Relaxed surfaces of PbSi7Cu16Cd8Te8S24 (Cm)

Miller indices refer to the conventional cell with roughly a = 16.1 Å, b = 15.9 Å, c = 13.2 Å, beta = 125.8°. A slab's termination, or an adsorbate's site, needn't be the most stable one. Unless it was free, the lattice is the bulk crystal's, which may come from another functional.

A (111) slab (16 Cd, 32 Cu, 2 Pb, 48 S, 14 Si and 16 Te atoms), relaxed in r2SCAN with the first 48 atoms held:
128
Lattice="11.3034 0 0 -5.5462 19.8959 0 0 0 26.4915" pbc="T T F"
S 0.226 1.312 11.24
S -2.475 11.18 11.238
S 5.945 1.238 11.275
S 3.188 11.197 11.272
Cu 4.604 9.347 11.419
Cu -3.962 19.332 11.36
Cu 1.853 19.291 11.399
Cu -1.037 9.344 11.529
Te 0.203 17.366 11.593
Te 8.472 7.48 11.783
Te 5.703 17.388 11.809
Te 2.9 7.465 11.887
Cd -1.211 5.272 12.241
Cd 4.462 5.223 12.294
Cd -4.014 15.142 12.26
Cd 1.697 15.147 12.301
S 8.377 3.323 12.564
S 2.672 3.383 12.57
S -0.054 13.232 12.575
S 5.586 13.228 12.576
Cu 9.829 1.524 12.815
Cu 4.194 1.646 12.779
Cu 7.073 11.437 12.762
Cu 1.451 11.469 12.812
S -2.713 19.793 13.174
S 5.915 9.505 13.331
S 3.152 19.463 13.318
S 0.301 9.532 13.383
Si 7.099 7.775 13.849
Si 1.439 7.773 13.893
Pb -1.364 17.748 13.878
Si 4.32 17.723 13.87
S 0.243 6.007 14.288
S 5.947 5.982 14.269
S 3.148 15.944 14.317
S -2.7 15.62 14.382
Cu 7.327 4.121 14.491
Cu 1.631 4.154 14.504
Cu -1.154 13.942 14.515
Cu 4.514 14.063 14.477
Te -0.125 2.299 14.874
Te 5.577 2.261 14.871
Te -2.911 12.116 14.874
Te 2.79 12.193 14.891
Cd 1.491 0.11 15.312
Cd -1.235 9.972 15.344
Cd 7.233 0.074 15.36
Cd 4.413 9.98 15.353
Pb -0.439 7.443 7.416
S 3.285 9.85 7.386
S -5.182 19.783 7.37
S 0.405 19.791 7.384
S 8.584 6.396 7.866
S 0.462 16.319 7.923
S 6.048 16.353 8.138
S 3.142 6.385 8.161
Si 1.231 18.201 8.317
Si 3.982 8.251 8.393
Si -4.412 18.222 8.396
Te 2.668 2.716 8.618
Te 8.339 2.766 8.613
Te -0.079 12.62 8.6
Te 5.581 12.679 8.608
Cu 9.798 4.897 8.935
Cu 1.402 14.629 9.022
Cd 10.06 0.718 9.145
Cu 4.185 4.665 9.118
Cu 7.083 14.643 9.112
Cd 4.405 0.68 9.236
Cd 1.653 10.553 9.261
S 2.963 18.418 9.496
S 5.715 8.31 9.601
Cu -1.134 16.578 9.577
S -2.692 18.388 9.582
Cu 7.327 6.517 9.684
S 0.097 8.623 9.701
Cu 4.384 16.607 9.733
Cu 1.509 6.83 9.788
Cd 6.836 10.594 9.804
S 0.312 4.847 10.265
S 3.202 14.722 10.312
S -2.389 14.754 10.323
S 5.999 4.76 10.361
Si 7.148 2.979 10.798
Si 1.446 3.053 10.786
Si -1.273 12.951 10.781
Si 4.353 12.958 10.797
S 2.706 8.001 15.636
S 8.328 8.031 15.603
S 5.597 17.991 15.589
S 0.219 17.983 15.965
Cu -1.204 6.399 16.08
Cu 4.535 6.506 16.079
Cu -4.036 16.139 16.158
Cu 1.759 16.281 16.249
S 3.048 4.421 16.313
S 8.719 4.457 16.323
S 0.308 14.31 16.353
S 5.86 14.287 16.362
Si 4.096 2.61 16.875
Si 9.8 2.664 16.926
Si 1.393 12.508 16.945
Si 6.989 12.53 16.917
Cu 6.735 8.763 16.987
Cu 4.013 18.535 17.067
Cu -1.538 18.489 17.183
S 3.06 0.76 17.322
Cd 6.402 4.912 17.291
S 0.295 10.686 17.329
S 8.735 0.825 17.392
S 5.825 10.792 17.38
Cu 1.666 8.606 17.633
Cd 0.987 5.106 17.709
Cd -1.773 14.936 17.711
Cd 3.856 14.808 17.839
Cu 1.291 1.718 18.064
Cu 6.935 1.75 18.105
Cu -1.474 11.624 18.085
Te -0.418 7.289 18.341
Te 5.307 7.334 18.424
Te -3.202 17.121 18.395
Cu 3.776 10.777 18.453
Te 2.638 17.101 18.543
S 5.276 3.012 18.624
S -0.309 3.013 18.662
S 2.637 12.707 18.654
S -3.117 12.873 18.653
S 3.302 8.786 19.109

A (111) slab (16 Cd, 32 Cu, 2 Pb, 48 S, 14 Si and 16 Te atoms), relaxed in r2SCAN with the first 46 atoms held:
128
Lattice="11.3034 0 0 -5.5462 19.8959 0 0 0 26.673" pbc="T T F"
Cd 7.17 4.762 11.142
Cd 4.389 14.734 11.134
S -0.244 2.843 11.416
S 5.419 2.847 11.415
S -2.999 12.834 11.404
S 2.599 12.894 11.41
Cu 1.242 1.053 11.602
Cu 4.121 11.157 11.619
Cu 6.924 1.084 11.652
Cu -1.548 11.035 11.656
S 2.761 9.408 12.014
S 8.626 9.078 12.158
S 0.228 19.043 12.223
S 5.842 19.016 12.171
Si -1.51 7.339 12.71
Pb 4.109 7.363 12.718
Si -4.278 17.286 12.689
Si 1.366 17.284 12.733
S 0.17 15.518 13.128
S 5.874 15.493 13.109
S 2.773 5.235 13.223
S 8.622 5.559 13.157
Cu 9.987 3.678 13.318
Cu 7.254 13.632 13.331
Cu 1.558 13.665 13.344
Cu 4.319 3.557 13.355
Te 2.562 1.731 13.715
Te 8.263 1.808 13.731
Te -0.198 11.81 13.714
Te 5.504 11.771 13.711
Cd 1.418 9.621 14.153
Cd 7.16 9.585 14.2
Cd -1.308 19.483 14.184
Cd 4.341 19.49 14.193
S -3.004 17.547 14.428
S -0.248 7.619 14.46
S 2.606 17.555 14.486
Cu 4.099 15.745 14.631
Cu 1.149 5.748 14.729
Cu -1.549 15.75 14.691
Cu 6.969 5.801 14.797
S 5.619 7.645 14.77
S -0.002 3.828 15.229
S 5.7 3.904 15.181
S -2.725 13.826 15.222
S 2.926 13.823 15.205
Te 5.239 2.268 7.393
Te 2.465 12.224 7.392
Te -2.967 12.482 7.438
Te -0.154 2.481 7.474
Cu 7.151 3.511 8.122
S 8.288 8.225 8.147
Cu 4.375 13.481 8.102
S 5.467 18.172 8.213
S 2.696 8.178 8.281
S -0.034 18.14 8.343
Cd -1.708 10.259 8.425
Cd 1.082 0.261 8.516
Cd 6.846 0.259 8.55
Cd 4.047 10.19 8.55
Cu 3.613 6.378 9.094
Cu 9.301 6.581 9.116
S 0.089 14.261 9.132
Cu 6.523 16.531 9.119
S 2.889 4.289 9.165
S 8.743 4.405 9.211
S 5.951 14.379 9.205
Cu 0.83 16.334 9.173
Si 9.918 2.604 9.581
Si 1.333 12.628 9.642
Si 7.146 12.587 9.573
Si 4.123 2.64 9.659
S 3.033 0.815 10.12
S 8.717 0.852 10.13
Cu 7.458 8.931 10.118
Cu 1.659 9.009 10.081
S 0.187 10.826 10.069
S 5.943 10.832 10.112
Cu 4.636 18.83 10.193
Cu -0.986 18.892 10.226
Te 5.725 7.028 10.366
Te -2.834 17.041 10.647
Te -0.068 7.062 10.675
Te 2.792 16.996 10.665
Cd 1.41 4.749 11.132
Cd -1.327 14.767 11.14
Si 4.109 12.12 15.73
Si 1.226 2.116 15.789
Si 6.842 2.163 15.762
Si -1.512 12.14 15.802
S 0.173 0.24 16.145
S 5.702 0.395 16.186
S -2.663 10.319 16.208
S 3.027 10.288 16.187
Cu -1.123 8.505 16.471
Cu 1.768 18.485 16.452
Cu -3.936 18.192 16.556
Te 2.591 6.763 16.664
Cu 4.649 8.511 16.673
Te -0.171 16.657 16.708
Te 5.352 16.57 16.753
Te 8.28 6.707 16.857
Cd 3.927 4.312 17.04
Cd 9.775 4.25 17.245
Cu 1.066 10.532 17.233
Cd 7.041 14.463 17.169
Cu 3.781 0.559 17.291
Cu 4.167 19.712 17.339
Cu 6.757 10.443 17.397
S 5.46 12.359 17.421
Cd 1.354 14.337 17.367
S 2.412 2.382 17.541
S -0.287 12.351 17.506
S 7.988 2.448 17.579
Si 0.599 6.99 18.089
Si 6.199 7.099 18.096
Si -2.212 16.894 18.081
Cu 6.673 3.959 18.357
S -0.013 8.936 18.409
S -2.82 18.849 18.429
S 2.612 18.804 18.484
Cu 4.025 13.411 18.618
S 5.626 9.001 18.678
S -0.118 5.36 19.074
S 5.346 5.46 19.101
S -2.871 15.294 19.159
S 2.579 14.657 19.51
Pb 4.16 16.887 19.491

A (010) slab (16 Cd, 32 Cu, 2 Pb, 48 S, 14 Si and 16 Te atoms), relaxed in r2SCAN with the first 55 atoms held:
128
Lattice="13.2328 0 0 -3.8824 13.0289 0 0 0 30.3245" pbc="T T F"
Cu 6.745 0.016 11.446
Cu 13.131 0.023 11.417
Cu 4.689 6.49 11.545
Cu 11.277 6.507 11.523
S 8.835 1.015 11.562
S 0.178 7.435 11.576
S 6.795 7.497 11.595
Pb 3.266 0.269 13.297
Si 9.887 0.26 13.297
S 11.989 0.745 13.297
S 5.754 0.824 13.297
Cd 5.489 3.344 13.297
Cd 12.074 3.305 13.297
Te 1.456 4.24 13.297
Te 8.078 4.29 13.297
Si 1.303 6.734 13.297
Si 7.917 6.773 13.297
S 3.39 7.29 13.297
S 10.009 7.289 13.297
Cd 10.036 9.839 13.297
Cd 3.449 9.852 13.297
Te -0.51 10.503 13.297
Te 6.071 10.788 13.297
S 8.835 1.015 15.032
Cu 4.689 6.49 15.048
S 0.178 7.435 15.017
S 6.795 7.497 14.998
Cu 6.745 0.016 15.148
Cu 11.277 6.507 15.07
Cu 13.131 0.023 15.177
S 1.915 1.087 15.315
Cu 8.978 3.291 15.5
S 4.465 4.216 15.548
S 11.106 4.227 15.545
Cu 0.408 9.718 15.535
Cu 7.016 9.775 15.47
Cu 2.294 3.314 15.577
S 9.132 10.747 15.568
S 2.513 10.764 15.563
Cd 7.738 6.581 17.219
Te 3.701 7.533 17.193
S 5.708 10.572 17.218
Cd 3.063 0.067 17.341
Cd 9.666 0.07 17.286
Te 5.69 0.995 17.291
Si 5.574 3.497 17.275
Si 12.179 3.516 17.291
S 7.677 4.018 17.272
S 1.033 4.058 17.343
Cd 1.108 6.585 17.274
Te 10.366 7.509 17.269
Si -2.983 10.012 17.285
Si 3.622 10.031 17.27
S -0.88 10.533 17.288
Te 12.259 1.018 17.367
S 6.825 7.54 7.153
S 11.196 4.203 7.496
S 2.714 10.599 7.505
S 4.69 4.152 7.551
S 9.177 10.699 7.683
Cu 5.164 6.334 7.754
Cu 7.328 9.493 7.952
Cu 9.266 3.91 8.327
Cu 2.697 3.98 8.325
Cu 0.798 10.212 8.381
Te 12.513 0.984 8.951
Te 5.926 0.973 9.058
Cd 0.692 6.949 9.125
Te 10.695 7.484 9.145
Si 12.091 3.471 9.22
S 0.866 4.364 9.336
Cd 7.898 6.78 9.268
Te 3.519 7.419 9.343
Si 3.618 9.963 9.256
Si 10.2 9.969 9.314
S 5.754 10.452 9.282
Si 5.585 3.448 9.36
S -0.967 10.723 9.469
Cd 3.408 0.166 9.642
S 7.595 4.2 9.592
Cd 6.381 12.813 9.868
Cu 2.252 3.439 10.926
Cu 0.465 9.725 11.043
S 2.589 10.727 11.039
Cu 9.047 3.275 11.114
S 4.454 4.168 11.082
S 11.139 4.181 11.069
Cu 6.995 9.788 11.103
S 9.136 10.703 11.097
S 1.869 1.187 11.299
S 4.406 4.252 18.927
S 11.008 4.281 18.949
S 2.519 10.739 18.987
S 9.132 10.739 18.98
Cu 6.881 9.792 19.093
Cu 0.281 9.817 19.232
Cu 2.191 3.298 19.27
Cu 8.76 3.356 19.281
S 6.729 7.522 19.305
Cu 4.669 6.553 19.38
S 2.124 0.946 19.547
S 8.748 0.927 19.543
Cu -1.86 6.553 19.498
S 0.28 7.475 19.509
Cu -3.853 13.008 19.547
Cu 2.759 13.014 19.516
Cd 5.859 3.299 20.744
Cd 3.943 9.534 20.705
Cd -2.582 9.644 20.708
Cd -0.826 3.303 20.793
S 5.23 0.886 21.111
S 11.835 0.858 21.149
S 3.524 7.169 21.248
S 10.091 7.299 21.24
Si 3.15 0.222 21.338
Si 9.754 0.157 21.329
Si 1.402 6.787 21.285
Te 6.301 10.695 21.445
Te 1.569 4.266 21.582
Te -0.28 10.788 21.569
Te 8.206 4.154 21.684
Pb 7.467 7.011 21.818
Cu 6.963 0.533 22.293
Cu 0.358 0.613 22.318
Cu -1.351 7.31 22.364
S 0.639 7.604 23.038
S 8.909 0.731 23.126
S 2.312 0.946 23.091

A (11-2) slab (16 Cd, 32 Cu, 2 Pb, 48 S, 14 Si and 16 Te atoms), relaxed in r2SCAN with the first 44 atoms held:
128
Lattice="11.3034 0 0 -5.3273 20.2566 0 0 0 26.3" pbc="T T F"
S 0.374 9.895 11.241
S 5.988 9.953 11.239
S -2.329 20.099 11.247
S 3.324 20.083 11.243
S 0.292 13.547 11.843
Cu 1.631 1.594 11.897
Cu 7.327 1.619 11.873
Cu -0.964 11.652 11.861
Cu 4.677 11.75 11.911
S 2.672 3.672 12.024
S 8.377 3.703 11.973
S 5.728 13.839 11.952
Si 7.113 5.406 12.424
Si 4.466 15.541 12.444
Si 1.449 5.403 12.469
Pb -1.218 15.523 12.463
Te 8.465 7.444 12.943
Te 2.863 7.396 13.005
Te 5.849 17.549 13.019
Te 0.349 17.753 13.091
Cu 1.524 9.586 13.237
Cu 7.145 9.644 13.229
Cu 4.5 19.743 13.209
Cu -1.155 19.799 13.23
S -2.402 11.132 13.647
S 3.261 11.094 13.647
S 0.243 0.999 13.666
S 5.947 1.027 13.652
Cd 4.462 3.137 13.807
Cd 1.833 13.236 13.84
Cd 10.093 3.164 13.873
Cd 7.394 13.264 13.893
S 5.901 5.18 14.193
S 0.3 5.191 14.283
S 3.298 15.299 14.253
S -2.567 15.289 14.613
Cu -1.081 6.99 14.747
Cu 4.587 6.973 14.873
S 0.019 9.048 14.933
S 5.659 9.049 14.928
Cu 1.999 17.108 14.915
S -2.649 19.159 14.93
S 3.045 19.215 14.947
Cu -3.816 17.126 14.969
S 6.072 10.416 7.636
S 3.068 0.394 7.683
S 8.68 0.438 7.675
S 0.407 10.464 7.665
S 6.104 14.875 7.839
S 0.634 14.852 7.927
S 3.307 4.785 8.015
S 8.968 4.813 7.98
Cu -1.318 9.323 8.223
Cu 4.342 9.292 8.221
Cd 5.109 12.708 8.204
Cu -4.007 19.533 8.221
Cu 1.649 19.523 8.239
Cd -0.573 12.751 8.331
Cd 2.116 2.695 8.364
Cd 7.746 2.74 8.354
S 5.565 18.506 8.937
S 2.621 8.277 8.971
S 8.265 8.304 8.962
S -0.048 18.466 8.984
Cu -0.975 15.622 9.086
Cu 7.44 5.578 9.249
Cu 4.659 15.593 9.218
Cu 1.809 5.6 9.292
Si 9.847 0.058 9.441
Si 1.562 10.096 9.442
Si 7.208 10.122 9.446
Si 4.222 0.032 9.461
Te 2.958 12.138 9.929
Cu 6.888 14.367 9.929
Te -0.112 2.109 9.99
Te 5.539 2.106 10
Te -2.797 12.212 9.974
Cu 1.319 14.177 9.95
Cu 3.918 4.211 10.132
Cu 9.609 4.237 10.081
S -2.709 15.88 10.309
S 0.185 5.7 10.724
S 5.826 5.687 10.689
S 3.148 15.817 10.735
Cd -1.177 7.904 10.781
Cd 4.482 7.908 10.812
Cd -3.898 18.1 10.756
Cd 1.83 18.06 10.775
Si 1.425 0.583 15.424
Si 7.12 0.651 15.444
Si -1.254 10.712 15.437
Si 4.357 10.681 15.462
Te 2.79 2.618 16.018
Te 0.066 12.797 16.006
Te 8.519 2.692 16.139
Te 5.734 12.711 16.077
Cu 7.133 4.984 16.191
Cu 1.37 4.795 16.3
Cu 4.302 14.901 16.328
S 8.757 6.51 16.45
S 3.041 6.398 16.523
Cu -1.574 14.794 16.557
S 0.446 16.421 16.552
S 6.074 16.45 16.69
Cd 7.315 8.527 16.906
Cd -0.975 18.721 16.948
Cd 4.608 18.729 17.032
Cu 5.02 2.37 17.133
S 0.328 0.315 17.225
S 5.991 0.377 17.216
Cd 1.391 8.563 17.15
S 3.192 10.43 17.197
S -2.347 10.462 17.233
Cu 2.253 12.45 17.182
Cu -0.497 2.368 17.33
Cu 7.93 12.431 17.299
Si 4.783 6.165 17.656
Si 2.191 16.188 17.695
Si -3.453 16.127 17.796
S 5.714 4.326 17.893
S 0.04 4.341 17.989
S 3.003 14.323 18.1
S -2.754 14.253 18.399
Pb 9.446 5.935 19
Te 5.609 7.929 19.074
Te -2.555 17.965 19.097
Te 2.974 17.977 19.13
Te 0.139 8.069 19.486

A (11-2) slab (16 Cd, 32 Cu, 2 Pb, 48 S, 14 Si and 16 Te atoms), relaxed in r2SCAN with the first 44 atoms held:
128
Lattice="11.3034 0 0 -5.3273 20.2566 0 0 0 26.3" pbc="T T F"
S 0.374 9.895 11.241
S 5.988 9.953 11.239
S -2.329 20.099 11.247
S 3.324 20.083 11.243
S 0.292 13.547 11.843
Cu 1.631 1.594 11.897
Cu 7.327 1.619 11.873
Cu -0.964 11.652 11.861
Cu 4.677 11.75 11.911
S 2.672 3.672 12.024
S 8.377 3.703 11.973
S 5.728 13.839 11.952
Si 7.113 5.406 12.424
Si 4.466 15.541 12.444
Si 1.449 5.403 12.469
Pb -1.218 15.523 12.463
Te 8.465 7.444 12.943
Te 2.863 7.396 13.005
Te 5.849 17.549 13.019
Te 0.349 17.753 13.091
Cu 1.524 9.586 13.237
Cu 7.145 9.644 13.229
Cu 4.5 19.743 13.209
Cu -1.155 19.799 13.23
S -2.402 11.132 13.647
S 3.261 11.094 13.647
S 0.243 0.999 13.666
S 5.947 1.027 13.652
Cd 4.462 3.137 13.807
Cd 1.833 13.236 13.84
Cd 10.093 3.164 13.873
Cd 7.394 13.264 13.893
S 5.901 5.18 14.193
S 0.3 5.191 14.283
S 3.298 15.299 14.253
S -2.567 15.289 14.613
Cu -1.081 6.99 14.747
Cu 4.587 6.973 14.873
S 0.019 9.048 14.933
S 5.659 9.049 14.928
Cu 1.999 17.108 14.915
S -2.649 19.159 14.93
S 3.045 19.215 14.947
Cu -3.816 17.126 14.969
S 6.07 10.409 7.637
S 3.067 0.397 7.682
S 8.681 0.441 7.674
S 0.403 10.46 7.665
S 6.106 14.869 7.838
S 0.638 14.851 7.927
S 3.309 4.783 8.015
S 8.971 4.811 7.979
Cu -1.319 9.317 8.226
Cu 4.341 9.282 8.222
Cd 5.108 12.703 8.205
Cu -4.006 19.534 8.22
Cu 1.65 19.526 8.238
Cd -0.57 12.751 8.333
Cd 2.112 2.696 8.364
Cd 7.743 2.742 8.355
S 5.566 18.508 8.937
S 2.617 8.269 8.971
S 8.264 8.298 8.967
S -0.047 18.469 8.983
Cu -0.973 15.62 9.084
Cu 7.452 5.598 9.249
Cu 4.659 15.585 9.216
Cu 1.822 5.63 9.288
Si 9.846 0.059 9.441
Si 1.56 10.091 9.441
Si 7.208 10.118 9.446
Si 4.22 0.033 9.46
Te 2.958 12.132 9.927
Cu 6.888 14.364 9.929
Te -0.113 2.111 9.992
Te 5.538 2.109 10.001
Te -2.796 12.21 9.972
Cu 1.324 14.179 9.953
Cu 3.912 4.21 10.131
Cu 9.606 4.238 10.08
S -2.708 15.878 10.308
S 0.19 5.701 10.72
S 5.831 5.69 10.685
S 3.149 15.815 10.733
Cd -1.173 7.902 10.785
Cd 4.483 7.908 10.815
Cd -3.897 18.098 10.757
Cd 1.829 18.059 10.776
Si 1.424 0.584 15.427
Si 7.118 0.652 15.445
Si -1.254 10.711 15.438
Si 4.361 10.682 15.461
Te 2.795 2.618 16.01
Te 0.069 12.795 16.007
Te 8.516 2.683 16.129
Te 5.734 12.715 16.075
Cu 7.129 4.974 16.196
Cu 1.373 4.788 16.295
Cu 4.306 14.906 16.329
S 8.759 6.501 16.445
S 3.049 6.397 16.53
Cu -1.566 14.795 16.555
S 0.446 16.425 16.552
S 6.077 16.455 16.694
Cd 7.318 8.516 16.909
Cd -0.977 18.725 16.949
Cd 4.612 18.743 17.034
Cu 5.014 2.37 17.143
S 0.332 0.323 17.227
S 5.989 0.377 17.217
Cd 1.409 8.553 17.153
S 3.198 10.432 17.195
S -2.359 10.465 17.224
Cu 2.257 12.449 17.183
Cu -0.513 2.374 17.333
Cu 7.927 12.438 17.299
Si 4.791 6.163 17.666
Si 2.193 16.192 17.692
Si -3.451 16.13 17.801
S 5.718 4.322 17.905
S 0.098 4.317 18.025
S 3.004 14.326 18.098
S -2.747 14.257 18.396
Pb 9.504 5.927 18.99
Te 5.619 7.93 19.081
Te -2.551 17.966 19.102
Te 2.98 17.978 19.129
Te 0.075 8.171 19.464

A (110) slab (16 Cd, 32 Cu, 2 Pb, 48 S, 14 Si and 16 Te atoms), relaxed in r2SCAN with the first 76 atoms held:
128
Lattice="11.3034 0 0 -5.4732 12.0479 0 0 0 34.6312" pbc="T T F"
S 8.377 5.734 11.567
S 2.672 5.782 11.602
S 5.655 11.738 11.557
S 0.219 11.602 11.838
Cd 7.233 1.515 12.33
Cd 1.491 1.571 12.307
Cd 4.462 7.508 12.298
Cd -1.211 7.577 12.277
Te 5.577 3.648 13.017
Te -0.125 3.68 13.039
Te -2.831 9.713 13.001
Te 2.9 9.647 13.083
Cu 7.327 5.445 13.633
Cu 4.604 11.506 13.634
Cu 1.631 5.466 13.661
Cu -1.037 11.448 13.727
S 2.998 1.131 14.407
S 8.661 1.128 14.445
S 0.243 7.174 14.414
S 5.947 7.162 14.385
Si 4.171 2.883 14.944
Si 7.099 8.92 14.931
Si 9.814 2.884 14.961
Si 1.439 8.896 14.969
S 2.999 4.66 15.345
S 8.651 4.654 15.361
S 0.301 10.67 15.421
S 5.915 10.674 15.362
Cu 4.172 6.607 15.825
Cu 1.242 0.58 15.851
Cu 6.924 0.582 15.91
Cu -1.476 6.581 15.878
S -0.244 2.218 16.599
S 5.419 2.222 16.6
S 2.679 8.241 16.617
S -2.931 8.264 16.563
Cd 1.459 4.027 17.296
Cd 7.17 4.011 17.335
Cd -1.235 10.056 17.334
Cd 4.413 10.058 17.345
Te 5.676 6.282 17.849
Te 2.562 0.094 18.016
Te -0.127 6.192 18.046
Te 8.263 0.152 18.07
Cu 4.319 1.85 18.632
Cu 1.512 8.096 18.645
Cu 9.987 1.973 18.661
Cu 7.326 8.04 18.658
S 2.773 3.364 19.368
S 8.622 3.676 19.476
S 5.873 9.692 19.485
S 0.153 9.773 19.492
Si -1.51 5.437 19.993
Pb 4.109 5.454 20.013
Si -4.264 11.44 19.998
Si 1.376 11.484 20.006
S -0.002 1.134 20.385
S 5.7 1.224 20.382
S -2.678 7.216 20.399
S 2.761 7.574 20.442
Cu 1.149 3.042 20.927
Cu 6.969 3.054 21.012
Cu -1.548 9.158 20.958
Cu 4.121 9.281 20.988
S -0.248 4.792 21.643
S -2.999 10.836 21.653
S 2.599 10.884 21.689
S 5.619 4.656 21.924
Cd 4.19 0.631 22.363
Cd 9.862 0.562 22.384
Cd 7.16 6.617 22.416
Cd 1.418 6.672 22.393
Te 2.569 2.767 23.087
Te -0.198 8.782 23.125
Te 5.504 8.75 23.103
Te 8.3 2.701 23.17
Te 5.39 1.885 7.24
Te -3.225 7.296 7.726
Te -0.128 0.682 7.81
Te 2.815 6.791 7.844
Cd 3.984 4.242 7.958
Cd -4.543 10.031 8.014
Cu 7.033 2.639 8.993
Cu 1.03 2.659 9.05
Cu -1.448 8.381 9.113
Cu 4.122 8.626 9.128
S 0.061 4.677 9.263
S 3.062 10.596 9.324
S -2.397 10.387 9.356
S 6.003 4.657 9.58
Pb 4.445 0.52 9.699
Si 9.814 0.173 9.866
Si 1.412 6.211 9.874
Si 7.119 6.437 9.926
S 8.719 2.031 10.297
S 2.827 2.444 10.321
S 0.366 8.067 10.316
S 5.926 8.193 10.413
Cu -1.46 4.034 10.84
Cu -4.14 10.127 10.828
Cu 4.152 4.172 10.923
Cu 1.561 9.992 10.946
Cu -3.908 10.512 23.739
Cu -1.232 4.505 23.826
Cu 4.51 4.437 23.927
Cu 1.605 10.478 23.857
S 0.026 0.144 24.47
S 5.675 0.242 24.488
S 2.911 6.117 24.473
S -2.675 6.249 24.489
Si 1.049 2.012 25.017
Si 3.981 7.921 24.997
Si -1.451 7.947 25.147
Si 7.065 1.826 25.157
Cu 0.893 5.75 25.52
S -0.043 3.702 25.604
Cu 6.718 5.973 25.606
S 2.856 9.643 25.576
S -2.617 9.814 25.581
Cu 3.996 11.545 25.603
Cu -1.722 11.907 25.564
S 6.038 3.773 25.675
Cd 3.869 2.874 26.099
Cd 6.184 9.659 26.054
S 5.285 7.364 26.616
S 8.248 1.133 26.665
S 2.245 1.215 26.656
S -0.215 7.357 26.658

A (10-1) slab (16 Cd, 32 Cu, 2 Pb, 48 S, 14 Si and 16 Te atoms), relaxed in r2SCAN with the first 44 atoms held:
128
Lattice="13.5951 0 0 0 15.9337 0 0 0 26.9842" pbc="T T F"
Si 12.422 0 11.242
Cu 9.306 2.238 11.237
Cu 2.387 2.28 11.216
Cu 2.452 5.794 11.246
Cu 2.452 10.14 11.246
Cu 2.387 13.654 11.216
Cu 9.306 13.696 11.237
Pb 5.583 0 11.278
Cu 9.226 5.764 11.274
Si 5.587 7.967 11.252
Si 12.39 7.967 11.28
Cu 9.226 10.17 11.274
S 12.484 0 13.402
S 5.689 7.967 13.404
S 12.526 7.967 13.433
S 2.143 2.251 13.554
S 8.905 2.266 13.553
S 2.124 5.695 13.551
S 8.937 5.719 13.581
S 2.124 10.239 13.551
S 8.937 10.215 13.581
S 2.143 13.683 13.554
S 8.905 13.668 13.553
S 5.762 0 13.82
Te 12.341 3.897 13.769
Te 5.58 3.994 13.809
Te 5.58 11.939 13.809
Te 12.341 12.037 13.769
Cd 10.046 0 14.19
Cd 3.253 7.967 14.158
Cd 10.097 7.967 14.246
Cd 3.271 0 14.286
Cu 13.544 6.087 14.321
Cu 13.544 9.847 14.321
Cu 0.027 1.751 14.419
Si 3.148 3.979 14.412
Si 9.924 3.973 14.406
Cu 6.8 6.193 14.396
Cu 6.8 9.74 14.396
Si 3.148 11.955 14.412
Si 9.924 11.961 14.406
Cu 0.027 14.182 14.419
Cu 6.819 1.851 14.54
Cu 6.819 14.083 14.54
Te 3.564 4.198 6.934
Te 3.564 11.736 6.934
S 10.753 7.967 6.985
Te 10.462 4.077 7.11
Te 10.462 11.856 7.11
S 0.264 2.313 7.224
S 7.074 2.347 7.202
S 0.137 5.644 7.178
S 0.137 10.29 7.178
S 0.264 13.621 7.224
S 7.074 13.586 7.202
S 7.105 5.742 7.375
S 7.105 10.192 7.375
Cd 7.647 0 7.918
Cd 0.564 7.967 7.937
Cd 8.444 7.967 7.852
Cd 0.865 0 7.989
Si 1.312 4.054 8.018
Si 1.312 11.879 8.018
Si 8.159 4.037 8.066
Cu 11.589 6.213 8.07
Cu 11.589 9.721 8.07
Si 8.159 11.897 8.066
Cu 5.114 2.711 8.252
Cu 5.114 13.223 8.252
Cu 11.955 2.511 8.408
Cu 5.132 5.507 8.422
Cu 5.132 10.427 8.422
Cu 11.955 13.423 8.408
S 4.387 2.054 10.203
S 1.381 4.058 10.199
S 1.381 11.876 10.199
S 4.387 13.88 10.203
S 8.248 3.978 10.257
S 8.248 11.956 10.257
S 11.421 1.749 10.419
S 4.54 6.254 10.446
S 11.354 6.258 10.448
S 4.54 9.68 10.446
S 11.354 9.675 10.448
S 11.421 14.185 10.419
Te 8.325 0 10.581
Te 1.216 7.967 10.636
Te 1.277 0 10.711
Te 8.015 7.967 10.664
Cd 5.805 4.046 11.003
Cd 12.568 4.065 10.979
Cd 5.805 11.888 11.003
Cd 12.568 11.869 10.979
S 3.224 3.989 16.575
S 9.986 3.95 16.569
S 13.247 6.109 16.648
S 13.247 9.825 16.648
S 3.224 11.945 16.575
S 9.986 11.983 16.569
S 13.259 1.681 16.669
S 6.543 6.246 16.671
S 6.543 9.688 16.671
S 13.259 14.253 16.669
S 6.47 1.747 16.817
S 6.47 14.187 16.817
Cu 11.106 2.062 16.912
Cd 0.688 3.915 16.905
Cu 4.377 5.886 16.895
Cu 11.087 5.852 16.859
Cu 4.377 10.048 16.895
Cu 11.087 10.082 16.859
Cd 0.688 12.019 16.905
Cu 11.106 13.872 16.912
Cu 4.296 2.076 16.96
Cu 4.296 13.857 16.96
Te 9.746 0 17.09
Cd 7.495 3.987 17.059
Te 3.048 7.967 17.051
Cd 7.495 11.947 17.059
Te 2.95 0 17.185
Te 9.819 7.967 17.151
Si 0.472 0 17.891
Si 7.331 7.967 17.87
Si 7.315 0 17.953
Pb 0.429 7.967 18.407
S 0.081 0 19.815
S 6.993 7.967 19.806
S 7.06 0 19.898
